Relaxed structures from a DFT study of a free-standing (100) film of 8 cation layers cut from polar orthorhombic (Pca21) HfO2; polar axis c, in-plane lattice relaxed, with areas as cut, bare

They can include metastable forms, forms that only their symmetry keeps from distorting, and reference structures, such as a clean host or a free molecule. Many lattices were held, and may come from another functional. Learned potentials proposed many of the starting structures, and made any amorphous part.

A film (16 Hf and 32 O atoms), relaxed in r2SCAN+rVV10 with the lattice free:
48
Lattice="5.0176 0.1495 0 0.1502 5.039 0 0 0 34.4" pbc="T T F"
O 2.529 2.616 6.989
O 0.008 0.135 7.113
Hf 1.374 3.851 7.99
Hf 3.751 1.448 8.086
O 4.908 2.946 8.798
O 2.442 0.103 9.01
O 2.48 2.624 9.586
O 4.856 0.484 9.84
Hf 3.815 3.906 10.476
Hf 1.347 1.342 10.757
O 0.409 3.043 11.416
O 2.696 0.123 11.776
O 2.785 2.647 12.115
O 0.342 0.557 12.508
Hf 1.437 3.847 13.127
Hf 3.719 1.389 13.443
O 4.806 3.169 13.995
O 2.346 0.106 14.436
O 2.415 2.627 14.718
O 4.726 0.662 15.179
Hf 3.79 3.9 15.716
Hf 1.369 1.338 16.039
O 0.447 3.113 16.625
O 2.719 0.115 17.092
O 2.794 2.635 17.308
O 0.372 0.593 17.775
Hf 1.444 3.858 18.361
Hf 3.715 1.381 18.685
O 4.802 3.182 19.221
O 2.341 0.108 19.682
O 2.422 2.626 19.964
O 4.731 0.65 20.405
Hf 3.795 3.91 20.957
Hf 1.362 1.329 21.273
O 0.419 3.078 21.892
O 2.71 0.129 22.285
O 2.772 2.644 22.624
O 0.335 0.525 22.984
Hf 1.423 3.864 23.643
Hf 3.741 1.389 23.924
O 4.932 3.007 24.56
O 2.405 0.107 24.814
O 2.518 2.626 25.389
O 4.834 0.43 25.602
Hf 3.827 3.971 26.314
Hf 1.3 1.335 26.41
O 0.085 2.658 27.287
O 2.455 0.101 27.411
